Relaxed structures from a DFT study of Zn on Rh's site at the 1/2⟨110⟩ edge dislocation in Rh (Fm-3m)

They can include metastable forms and reference structures, such as a clean host or a free molecule. Learned potentials proposed many of the starting structures, and made any amorphous part.

The defect in the dipole's cell (Rh743Zn), relaxed in PBEsol with the first 502 atoms held:
744
Lattice="41.6992 0 0 0.0692 26.1953 2.3156 0 0 9.2623" pbc="T T T"
Rh 36.153 1.019 0.745
Rh 14 1.176 0.719
Rh 38.925 1.153 0.724
Rh 0.006 1.285 0.7
Rh 11.214 1.309 0.691
Rh 2.791 1.379 0.671
Rh 5.601 1.407 0.656
Rh 8.422 1.389 0.664
Rh 22.491 7.32 0.716
Rh 25.157 7.276 0.715
Rh 27.825 7.275 0.715
Rh 30.493 7.317 0.715
Rh 19.832 7.403 0.717
Rh 33.156 7.396 0.716
Rh 17.188 7.516 0.725
Rh 35.806 7.503 0.72
Rh 38.43 7.634 0.739
Rh 30.628 0.792 0.788
Rh 33.389 0.894 0.767
Rh 14.578 7.658 0.751
Rh 12.017 7.824 0.811
Rh 41.007 7.792 0.788
Rh 1.848 7.905 0.868
Rh 4.384 7.889 0.949
Rh 9.481 7.899 0.9
Rh 6.939 7.875 0.963
Rh 7.033 3.547 1.344
Rh 12.718 3.399 1.441
Rh 1.308 3.503 1.411
Rh 9.903 3.521 1.391
Rh 4.162 3.551 1.354
Rh 23.738 2.932 1.529
Rh 26.478 2.904 1.532
Rh 29.216 2.93 1.529
Rh 20.998 3.008 1.517
Rh 31.953 3.004 1.519
Rh 18.252 3.119 1.499
Rh 34.696 3.109 1.502
Rh 37.447 3.234 1.481
Rh 15.493 3.253 1.474
Rh 40.213 3.371 1.452
Rh 29.138 9.481 1.477
Rh 31.776 9.541 1.483
Rh 34.407 9.638 1.492
Rh 15.987 9.783 1.515
Rh 37.022 9.764 1.509
Rh 13.395 9.936 1.548
Rh 39.62 9.91 1.537
Rh 34.248 16.243 1.51
Rh 36.844 16.389 1.54
Rh 0.509 10.043 1.577
Rh 3.093 10.103 1.615
Rh 5.663 10.103 1.632
Rh 8.229 10.099 1.623
Rh 10.809 10.058 1.59
Rh 39.457 16.518 1.558
Rh 0.388 16.619 1.567
Rh 10.941 16.633 1.568
Rh 3.026 16.684 1.574
Rh 5.665 16.708 1.577
Rh 8.304 16.691 1.575
Rh 5.607 5.671 1.94
Rh 2.731 5.662 2.002
Rh 8.459 5.662 1.965
Rh 11.401 5.601 2.108
Rh 16.992 5.339 2.244
Rh 35.967 5.327 2.25
Rh 14.24 5.472 2.208
Rh 38.702 5.452 2.223
Rh 41.498 5.583 2.156
Rh 7.062 25.436 2.25
Rh 22.426 5.138 2.272
Rh 25.132 5.09 2.277
Rh 27.836 5.09 2.277
Rh 30.541 5.136 2.273
Rh 19.714 5.225 2.262
Rh 33.25 5.219 2.264
Rh 33.052 11.78 2.257
Rh 35.662 11.901 2.276
Rh 38.263 12.043 2.299
Rh 12.157 12.201 2.336
Rh 40.862 12.181 2.328
Rh 35.438 18.519 2.309
Rh 38.056 18.652 2.33
Rh 1.667 18.846 2.336
Rh 40.704 18.763 2.335
Rh 4.334 18.893 2.336
Rh 7.002 18.897 2.336
Rh 9.669 18.858 2.336
Rh 34.92 25 2.33
Rh 37.693 25.135 2.309
Rh 12.598 25.284 2.283
Rh 40.458 25.262 2.287
Rh 1.52 25.368 2.266
Rh 4.286 25.429 2.251
Rh 9.834 25.385 2.261
Rh 1.765 12.274 2.36
Rh 4.365 12.309 2.383
Rh 6.959 12.308 2.386
Rh 9.555 12.281 2.368
Rh 32.139 24.871 2.355
Rh 15.391 1.105 3.046
Rh 37.538 1.086 3.05
Rh 12.607 1.247 3.021
Rh 40.314 1.221 3.028
Rh 1.398 1.339 3
Rh 4.191 1.401 2.976
Rh 7.014 1.404 2.972
Rh 9.82 1.358 2.991
Rh 23.824 7.293 3.031
Rh 26.491 7.27 3.03
Rh 29.16 7.291 3.031
Rh 21.16 7.357 3.032
Rh 31.826 7.352 3.031
Rh 34.484 7.447 3.033
Rh 18.507 7.456 3.035
Rh 15.878 7.583 3.05
Rh 37.122 7.566 3.042
Rh 34.305 14.039 3.05
Rh 29.246 0.758 3.112
Rh 32.009 0.839 3.093
Rh 34.77 0.955 3.071
Rh 13.291 7.742 3.093
Rh 39.725 7.71 3.074
Rh 0.58 7.864 3.14
Rh 36.904 14.182 3.078
Rh 39.507 14.319 3.099
Rh 0.423 14.427 3.116
Rh 10.9 14.44 3.12
Rh 3.044 14.491 3.131
Rh 5.663 14.512 3.139
Rh 8.281 14.496 3.134
Rh 36.52 20.767 3.131
Rh 39.245 20.887 3.111
Rh 0.26 20.987 3.099
Rh 11.084 21.003 3.098
Rh 2.967 21.057 3.092
Rh 5.671 21.086 3.089
Rh 8.376 21.067 3.091
Rh 3.115 7.908 3.229
Rh 10.748 7.88 3.169
Rh 33.753 20.635 3.176
Rh 5.66 7.875 3.282
Rh 8.213 7.888 3.255
Rh 2.727 3.541 3.696
Rh 5.598 3.55 3.658
Rh 8.47 3.543 3.677
Rh 11.318 3.47 3.736
Rh 25.108 2.911 3.847
Rh 27.847 2.91 3.847
Rh 22.369 2.965 3.84
Rh 30.584 2.962 3.841
Rh 19.627 3.06 3.824
Rh 33.324 3.054 3.827
Rh 16.875 3.184 3.803
Rh 36.07 3.17 3.808
Rh 14.108 3.325 3.774
Rh 38.828 3.302 3.783
Rh 41.604 3.441 3.75
Rh 30.457 9.506 3.795
Rh 33.093 9.586 3.803
Rh 35.717 9.698 3.815
Rh 38.323 9.835 3.837
Rh 14.689 9.859 3.846
Rh 35.545 16.317 3.842
Rh 1.567 23.199 3.843
Rh 9.782 23.215 3.841
Rh 4.304 23.256 3.836
Rh 7.043 23.263 3.835
Rh 12.102 10.006 3.884
Rh 40.914 9.983 3.872
Rh 1.802 10.084 3.913
Rh 4.38 10.106 3.942
Rh 6.945 10.101 3.946
Rh 9.517 10.087 3.924
Rh 38.149 16.457 3.866
Rh 40.77 16.573 3.879
Rh 1.706 16.656 3.886
Rh 4.346 16.701 3.892
Rh 6.985 16.704 3.892
Rh 9.623 16.667 3.887
Rh 35.018 22.852 3.903
Rh 37.778 22.985 3.877
Rh 12.524 23.124 3.856
Rh 40.526 23.104 3.858
Rh 9.921 5.642 4.338
Rh 4.181 5.672 4.271
Rh 7.027 5.668 4.258
Rh 1.252 5.631 4.398
Rh 15.623 5.404 4.545
Rh 12.839 5.542 4.488
Rh 40.089 5.519 4.515
Rh 23.779 5.109 4.591
Rh 26.484 5.084 4.593
Rh 29.188 5.107 4.591
Rh 21.071 5.178 4.583
Rh 31.895 5.173 4.585
Rh 18.355 5.279 4.57
Rh 34.607 5.27 4.573
Rh 37.33 5.388 4.554
Rh 31.743 11.733 4.564
Rh 34.359 11.836 4.581
Rh 36.964 11.971 4.602
Rh 13.456 12.138 4.636
Rh 39.562 12.115 4.629
Rh 34.145 18.441 4.602
Rh 36.742 18.589 4.638
Rh 39.378 18.711 4.65
Rh 36.308 25.068 4.635
Rh 13.981 25.221 4.61
Rh 39.076 25.2 4.614
Rh 0.14 25.319 4.592
Rh 11.216 25.34 4.587
Rh 2.901 25.405 4.573
Rh 5.673 25.44 4.565
Rh 8.449 25.417 4.569
Rh 0.464 12.235 4.659
Rh 10.856 12.248 4.668
Rh 3.066 12.298 4.689
Rh 5.662 12.311 4.703
Rh 8.256 12.3 4.695
Rh 0.334 18.808 4.651
Rh 11.001 18.823 4.651
Rh 3 18.874 4.652
Rh 5.669 18.9 4.652
Rh 8.336 18.883 4.652
Rh 33.53 24.933 4.658
Rh 0.006 1.285 5.331
Rh 11.214 1.309 5.322
Rh 2.791 1.379 5.302
Rh 5.601 1.407 5.287
Rh 8.422 1.389 5.295
Rh 22.491 7.32 5.347
Rh 25.157 7.276 5.346
Rh 27.825 7.275 5.346
Rh 30.493 7.317 5.347
Rh 19.832 7.403 5.348
Rh 33.156 7.396 5.347
Rh 30.628 0.792 5.419
Rh 33.389 0.894 5.398
Rh 36.153 1.019 5.376
Rh 14 1.176 5.35
Rh 38.925 1.153 5.355
Rh 17.188 7.516 5.356
Rh 35.806 7.503 5.351
Rh 38.43 7.634 5.37
Rh 14.578 7.658 5.382
Rh 12.017 7.824 5.443
Rh 41.007 7.792 5.419
Rh 33.005 13.975 5.351
Rh 35.604 14.11 5.38
Rh 38.204 14.253 5.405
Rh 12.208 14.394 5.427
Rh 40.813 14.378 5.423
Rh 1.733 14.465 5.44
Rh 9.59 14.474 5.443
Rh 37.885 20.829 5.435
Rh 40.603 20.94 5.42
Rh 1.614 21.026 5.41
Rh 9.729 21.04 5.409
Rh 4.32 21.077 5.406
Rh 7.023 21.083 5.405
Rh 1.848 7.905 5.5
Rh 9.481 7.899 5.531
Rh 4.354 14.506 5.452
Rh 6.972 14.509 5.454
Rh 35.145 20.702 5.464
Rh 4.384 7.889 5.58
Rh 6.939 7.875 5.594
Rh 1.308 3.503 6.042
Rh 7.033 3.547 5.975
Rh 9.903 3.521 6.022
Rh 4.162 3.551 5.985
Rh 20.998 3.008 6.148
Rh 18.252 3.119 6.13
Rh 34.696 3.109 6.133
Rh 37.447 3.234 6.112
Rh 15.493 3.252 6.105
Rh 12.718 3.399 6.072
Rh 40.213 3.371 6.083
Rh 29.138 9.481 6.108
Rh 31.776 9.541 6.114
Rh 34.407 9.638 6.123
Rh 15.987 9.783 6.147
Rh 37.022 9.764 6.14
Rh 34.248 16.243 6.141
Rh 5.673 23.266 6.15
Rh 23.738 2.932 6.16
Rh 26.478 2.904 6.163
Rh 29.216 2.93 6.161
Rh 31.953 3.004 6.15
Rh 13.395 9.936 6.179
Rh 39.62 9.91 6.169
Rh 0.509 10.043 6.208
Rh 3.093 10.103 6.246
Rh 10.809 10.058 6.221
Rh 36.844 16.389 6.171
Rh 39.457 16.518 6.189
Rh 0.388 16.619 6.198
Rh 10.941 16.633 6.199
Rh 3.026 16.684 6.205
Rh 5.665 16.708 6.208
Rh 8.304 16.691 6.206
Rh 33.633 22.782 6.235
Rh 36.4 22.92 6.205
Rh 39.153 23.047 6.183
Rh 0.198 23.155 6.166
Rh 2.935 23.233 6.154
Rh 8.413 23.245 6.153
Rh 11.152 23.174 6.163
Rh 5.663 10.103 6.263
Rh 8.229 10.099 6.254
Rh 2.731 5.662 6.633
Rh 5.607 5.671 6.571
Rh 8.459 5.662 6.597
Rh 11.401 5.601 6.739
Rh 14.24 5.472 6.839
Rh 41.498 5.583 6.787
Rh 22.426 5.138 6.903
Rh 25.132 5.09 6.908
Rh 27.836 5.09 6.908
Rh 30.541 5.136 6.904
Rh 19.714 5.225 6.893
Rh 33.25 5.219 6.895
Rh 16.992 5.339 6.875
Rh 35.967 5.327 6.881
Rh 38.702 5.452 6.854
Rh 33.052 11.78 6.888
Rh 35.662 11.901 6.907
Rh 38.263 12.043 6.93
Rh 35.438 18.519 6.94
Rh 37.693 25.135 6.94
Rh 12.598 25.284 6.914
Rh 40.458 25.262 6.919
Rh 1.52 25.368 6.897
Rh 4.286 25.429 6.883
Rh 7.062 25.436 6.881
Rh 9.834 25.385 6.892
Rh 12.157 12.201 6.967
Rh 40.862 12.181 6.959
Rh 1.765 12.274 6.991
Rh 4.365 12.309 7.014
Rh 6.959 12.308 7.017
Rh 9.555 12.281 6.999
Rh 38.056 18.652 6.961
Rh 1.667 18.846 6.967
Rh 40.704 18.763 6.967
Rh 4.334 18.893 6.967
Rh 7.002 18.897 6.967
Rh 9.669 18.858 6.967
Rh 32.139 24.871 6.986
Rh 34.92 25 6.961
Rh 1.398 1.339 7.631
Rh 4.191 1.401 7.607
Rh 7.014 1.404 7.603
Rh 9.82 1.358 7.622
Rh 29.246 0.758 7.742
Rh 32.009 0.839 7.724
Rh 34.77 0.955 7.702
Rh 15.391 1.105 7.677
Rh 37.538 1.086 7.681
Rh 12.607 1.247 7.652
Rh 40.314 1.221 7.659
Rh 23.824 7.293 7.662
Rh 26.491 7.27 7.661
Rh 29.16 7.291 7.662
Rh 21.16 7.357 7.663
Rh 31.826 7.352 7.662
Rh 34.484 7.447 7.663
Rh 18.507 7.456 7.666
Rh 15.878 7.583 7.681
Rh 37.122 7.566 7.673
Rh 13.291 7.742 7.723
Rh 39.725 7.71 7.705
Rh 34.305 14.039 7.682
Rh 36.904 14.182 7.709
Rh 39.507 14.319 7.73
Rh 0.423 14.427 7.747
Rh 39.245 20.887 7.742
Rh 0.26 20.987 7.73
Rh 11.084 21.003 7.729
Rh 2.967 21.057 7.723
Rh 5.671 21.086 7.721
Rh 8.376 21.067 7.722
Rh 0.58 7.864 7.771
Rh 10.748 7.88 7.8
Rh 10.9 14.44 7.751
Rh 3.044 14.491 7.762
Rh 5.663 14.512 7.77
Rh 8.281 14.496 7.765
Rh 33.753 20.635 7.808
Rh 36.52 20.767 7.763
Rh 3.115 7.909 7.86
Rh 5.66 7.875 7.913
Rh 8.213 7.888 7.885
Rh 2.727 3.541 8.327
Rh 5.598 3.55 8.288
Rh 8.47 3.543 8.308
Rh 16.874 3.183 8.434
Rh 36.07 3.17 8.439
Rh 14.108 3.325 8.405
Rh 38.828 3.302 8.414
Rh 41.604 3.441 8.381
Rh 11.318 3.469 8.366
Rh 30.457 9.506 8.426
Rh 33.093 9.586 8.434
Rh 35.717 9.698 8.446
Rh 25.108 2.911 8.478
Rh 27.847 2.91 8.478
Rh 22.369 2.965 8.471
Rh 30.584 2.962 8.472
Rh 19.627 3.06 8.455
Rh 33.324 3.054 8.457
Rh 38.323 9.835 8.468
Rh 14.689 9.859 8.477
Rh 12.102 10.006 8.515
Rh 40.914 9.983 8.503
Rh 1.802 10.084 8.544
Rh 35.545 16.317 8.473
Rh 38.149 16.457 8.497
Rh 40.77 16.573 8.51
Rh 1.706 16.656 8.517
Rh 4.346 16.701 8.523
Rh 6.985 16.704 8.523
Rh 9.623 16.667 8.518
Rh 35.018 22.852 8.534
Rh 37.778 22.985 8.508
Rh 12.524 23.124 8.487
Rh 40.526 23.104 8.489
Rh 1.567 23.199 8.474
Rh 9.782 23.215 8.472
Rh 4.304 23.256 8.467
Rh 7.043 23.263 8.466
Rh 4.38 10.106 8.573
Rh 6.945 10.101 8.577
Rh 9.517 10.087 8.555
Rh 4.181 5.672 8.902
Rh 7.027 5.668 8.889
Rh 1.251 5.631 9.029
Rh 9.921 5.642 8.969
Rh 12.839 5.542 9.119
Rh 40.089 5.519 9.145
Rh 23.779 5.109 9.221
Rh 26.484 5.084 9.224
Rh 29.188 5.107 9.222
Rh 21.071 5.178 9.214
Rh 31.895 5.173 9.216
Rh 18.355 5.279 9.201
Rh 34.607 5.27 9.204
Rh 15.623 5.404 9.176
Rh 37.33 5.388 9.185
Rh 31.743 11.733 9.195
Rh 34.359 11.836 9.212
Rh 36.964 11.971 9.233
Rh 34.145 18.441 9.233
Rh 13.981 25.221 9.241
Rh 39.076 25.2 9.245
Rh 0.14 25.319 9.223
Rh 11.216 25.34 9.218
Rh 2.901 25.405 9.204
Rh 5.673 25.44 9.196
Rh 8.449 25.417 9.2
Rh 13.456 12.138 9.266
Rh 39.562 12.115 9.259
Rh 0.464 12.235 9.29
Rh 10.856 12.248 9.299
Rh 3.066 12.298 9.32
Rh 5.662 12.311 9.334
Rh 8.256 12.3 9.326
Rh 36.742 18.589 9.269
Rh 39.378 18.711 9.28
Rh 0.334 18.808 9.282
Rh 11.001 18.823 9.282
Rh 3 18.874 9.282
Rh 5.669 18.9 9.283
Rh 8.336 18.883 9.282
Rh 33.53 24.933 9.288
Rh 36.308 25.068 9.266
Rh 33.005 13.975 9.982
Rh 35.604 14.11 10.011
Rh 38.204 14.253 10.035
Rh 1.614 21.026 10.041
Rh 9.729 21.04 10.04
Rh 4.32 21.078 10.036
Rh 7.023 21.083 10.036
Rh 12.208 14.394 10.057
Rh 40.813 14.378 10.054
Rh 1.733 14.465 10.071
Rh 4.354 14.506 10.083
Rh 6.972 14.509 10.085
Rh 9.59 14.474 10.074
Rh 35.145 20.702 10.095
Rh 37.885 20.829 10.066
Rh 40.603 20.94 10.051
Rh 36.4 22.92 10.836
Rh 39.153 23.047 10.813
Rh 0.198 23.155 10.796
Rh 2.935 23.233 10.785
Rh 8.413 23.245 10.784
Rh 11.152 23.174 10.794
Rh 5.673 23.266 10.781
Rh 33.633 22.782 10.866
Rh 16.78 1.033 0.742
Rh 25.084 0.738 0.8
Rh 27.862 0.738 0.8
Rh 22.315 0.795 0.788
Rh 19.551 0.899 0.765
Rh 23.933 16.075 1.428
Rh 29.075 16.066 1.43
Rh 21.224 9.545 1.485
Rh 23.86 9.484 1.477
Rh 26.499 9.463 1.473
Rh 18.596 9.648 1.495
Rh 21.362 16.101 1.473
Rh 31.658 16.117 1.469
Rh 18.783 16.26 1.513
Rh 16.184 16.406 1.541
Rh 13.571 16.537 1.559
Zn 22.697 18.295 2.146
Rh 25.211 18.304 2.08
Rh 27.781 18.289 2.087
Rh 22.575 11.706 2.241
Rh 25.194 11.663 2.229
Rh 27.812 11.663 2.23
Rh 30.432 11.699 2.241
Rh 30.316 18.262 2.166
Rh 19.957 11.784 2.26
Rh 17.35 11.915 2.28
Rh 14.754 12.065 2.305
Rh 20.194 18.369 2.273
Rh 32.863 18.361 2.255
Rh 17.605 18.534 2.311
Rh 14.991 18.67 2.331
Rh 12.334 18.78 2.335
Rh 18.147 25.011 2.329
Rh 15.368 25.154 2.306
Rh 23.72 24.787 2.383
Rh 26.542 24.767 2.395
Rh 29.354 24.785 2.381
Rh 20.934 24.874 2.355
Rh 21.311 13.928 3.02
Rh 23.911 13.875 2.99
Rh 26.504 13.863 2.977
Rh 29.1 13.872 2.99
Rh 31.704 13.925 3.019
Rh 26.472 0.729 3.117
Rh 20.932 0.842 3.093
Rh 23.698 0.76 3.111
Rh 18.167 0.964 3.069
Rh 18.713 14.05 3.051
Rh 16.117 14.201 3.081
Rh 13.514 14.338 3.102
Rh 16.53 20.784 3.135
Rh 13.8 20.905 3.111
Rh 19.302 20.644 3.185
Rh 22.188 20.513 3.317
Rh 30.873 20.53 3.301
Rh 25.112 20.507 3.415
Rh 27.958 20.499 3.41
Rh 25.214 16.078 3.732
Rh 27.785 16.07 3.734
Rh 22.541 9.51 3.795
Rh 25.179 9.468 3.79
Rh 27.818 9.467 3.79
Rh 19.908 9.592 3.805
Rh 17.289 9.712 3.82
Rh 22.646 16.083 3.769
Rh 30.365 16.08 3.763
Rh 20.07 16.178 3.805
Rh 32.953 16.173 3.804
Rh 17.481 16.333 3.843
Rh 14.879 16.474 3.867
Rh 12.257 16.589 3.879
Rh 20.831 22.711 3.943
Rh 32.239 22.713 3.937
Rh 18.039 22.863 3.904
Rh 15.275 23.004 3.877
Rh 23.661 22.628 3.992
Rh 26.542 22.623 4.024
Rh 29.41 22.626 3.99
Rh 23.938 18.293 4.409
Rh 26.498 18.303 4.388
Rh 29.056 18.265 4.441
Rh 23.886 11.676 4.548
Rh 26.503 11.659 4.542
Rh 29.122 11.676 4.55
Rh 31.592 18.294 4.529
Rh 21.265 11.736 4.565
Rh 18.652 11.846 4.584
Rh 16.052 11.989 4.607
Rh 21.41 18.272 4.564
Rh 18.882 18.451 4.609
Rh 16.29 18.605 4.643
Rh 13.657 18.728 4.649
Rh 16.757 25.083 4.633
Rh 22.327 24.821 4.687
Rh 25.127 24.768 4.707
Rh 27.953 24.768 4.707
Rh 30.748 24.82 4.685
Rh 19.544 24.935 4.655
Rh 22.612 13.888 5.323
Rh 25.209 13.865 5.296
Rh 27.802 13.862 5.296
Rh 30.402 13.89 5.318
Rh 25.085 0.738 5.431
Rh 27.861 0.737 5.431
Rh 22.315 0.794 5.419
Rh 19.55 0.9 5.397
Rh 16.781 1.033 5.373
Rh 20.011 13.98 5.352
Rh 17.415 14.124 5.383
Rh 14.817 14.273 5.407
Rh 15.16 20.848 5.437
Rh 12.441 20.958 5.419
Rh 32.338 20.574 5.538
Rh 17.906 20.715 5.469
Rh 20.731 20.577 5.554
Rh 23.664 20.511 5.696
Rh 26.539 20.504 5.734
Rh 29.399 20.505 5.691
Rh 26.506 16.07 6.046
Rh 21.224 9.546 6.116
Rh 23.86 9.484 6.108
Rh 26.499 9.463 6.105
Rh 18.596 9.649 6.127
Rh 21.36 16.113 6.108
Rh 23.941 16.075 6.062
Rh 29.076 16.066 6.061
Rh 31.66 16.115 6.099
Rh 18.774 16.251 6.143
Rh 16.182 16.406 6.174
Rh 13.569 16.535 6.19
Rh 19.427 22.789 6.238
Rh 16.655 22.936 6.205
Rh 13.898 23.067 6.181
Rh 25.1 22.623 6.329
Rh 27.976 22.621 6.329
Rh 22.235 22.658 6.283
Rh 30.834 22.656 6.277
Rh 25.233 18.3 6.704
Rh 27.79 18.288 6.716
Rh 22.693 18.267 6.792
Rh 30.327 18.262 6.799
Rh 22.576 11.706 6.87
Rh 25.195 11.663 6.859
Rh 27.812 11.662 6.86
Rh 30.432 11.699 6.872
Rh 19.957 11.786 6.89
Rh 17.351 11.915 6.911
Rh 14.754 12.066 6.937
Rh 20.158 18.364 6.892
Rh 32.865 18.36 6.886
Rh 17.591 18.531 6.945
Rh 15.368 25.154 6.937
Rh 14.977 18.67 6.962
Rh 12.331 18.78 6.966
Rh 23.723 24.784 7.017
Rh 26.539 24.763 7.025
Rh 29.354 24.785 7.013
Rh 20.933 24.874 6.987
Rh 18.148 25.011 6.96
Rh 23.913 13.873 7.622
Rh 26.506 13.863 7.608
Rh 29.101 13.87 7.621
Rh 31.704 13.925 7.65
Rh 26.474 0.732 7.748
Rh 20.933 0.843 7.724
Rh 23.698 0.76 7.742
Rh 18.167 0.965 7.7
Rh 21.31 13.928 7.654
Rh 18.712 14.051 7.683
Rh 16.117 14.202 7.712
Rh 13.514 14.339 7.733
Rh 13.799 20.906 7.743
Rh 19.301 20.646 7.818
Rh 16.527 20.784 7.766
Rh 30.874 20.53 7.933
Rh 22.213 20.534 7.952
Rh 25.114 20.507 8.039
Rh 27.953 20.499 8.043
Rh 22.541 9.511 8.426
Rh 25.18 9.469 8.421
Rh 27.817 9.469 8.422
Rh 19.908 9.593 8.436
Rh 22.653 16.087 8.398
Rh 25.227 16.069 8.37
Rh 27.79 16.068 8.367
Rh 30.367 16.081 8.394
Rh 20.071 16.18 8.445
Rh 32.954 16.172 8.436
Rh 17.29 9.714 8.451
Rh 17.485 16.334 8.479
Rh 14.88 16.475 8.499
Rh 12.258 16.589 8.511
Rh 18.04 22.863 8.536
Rh 15.275 23.004 8.508
Rh 23.67 22.632 8.63
Rh 29.41 22.625 8.623
Rh 20.83 22.713 8.574
Rh 32.239 22.714 8.568
Rh 26.54 22.624 8.652
Rh 23.968 18.28 9.033
Rh 26.508 18.302 9.014
Rh 29.06 18.267 9.068
Rh 21.267 11.734 9.196
Rh 23.885 11.676 9.18
Rh 26.5 11.666 9.175
Rh 29.121 11.676 9.181
Rh 18.655 11.853 9.217
Rh 16.052 11.99 9.238
Rh 21.449 18.295 9.16
Rh 31.594 18.294 9.161
Rh 18.903 18.454 9.241
Rh 16.295 18.605 9.269
Rh 13.659 18.729 9.281
Rh 22.325 24.822 9.318
Rh 25.128 24.772 9.339
Rh 27.952 24.768 9.337
Rh 30.748 24.82 9.316
Rh 19.541 24.939 9.289
Rh 16.756 25.083 9.264
Rh 25.211 13.862 9.929
Rh 27.803 13.864 9.928
Rh 30.402 13.89 9.949
Rh 22.612 13.895 9.951
Rh 20.009 13.974 9.982
Rh 17.414 14.127 10.015
Rh 14.817 14.273 10.039
Rh 17.908 20.714 10.101
Rh 15.162 20.848 10.068
Rh 12.441 20.958 10.051
Rh 20.737 20.572 10.184
Rh 32.338 20.574 10.17
Rh 23.694 20.516 10.329
Rh 29.398 20.506 10.321
Rh 26.523 20.502 10.367
Rh 26.502 16.078 10.678
Rh 16.657 22.935 10.836
Rh 13.898 23.067 10.812
Rh 22.241 22.646 10.917
Rh 30.834 22.655 10.908
Rh 19.433 22.787 10.869
Rh 25.112 22.634 10.967
Rh 27.972 22.619 10.96
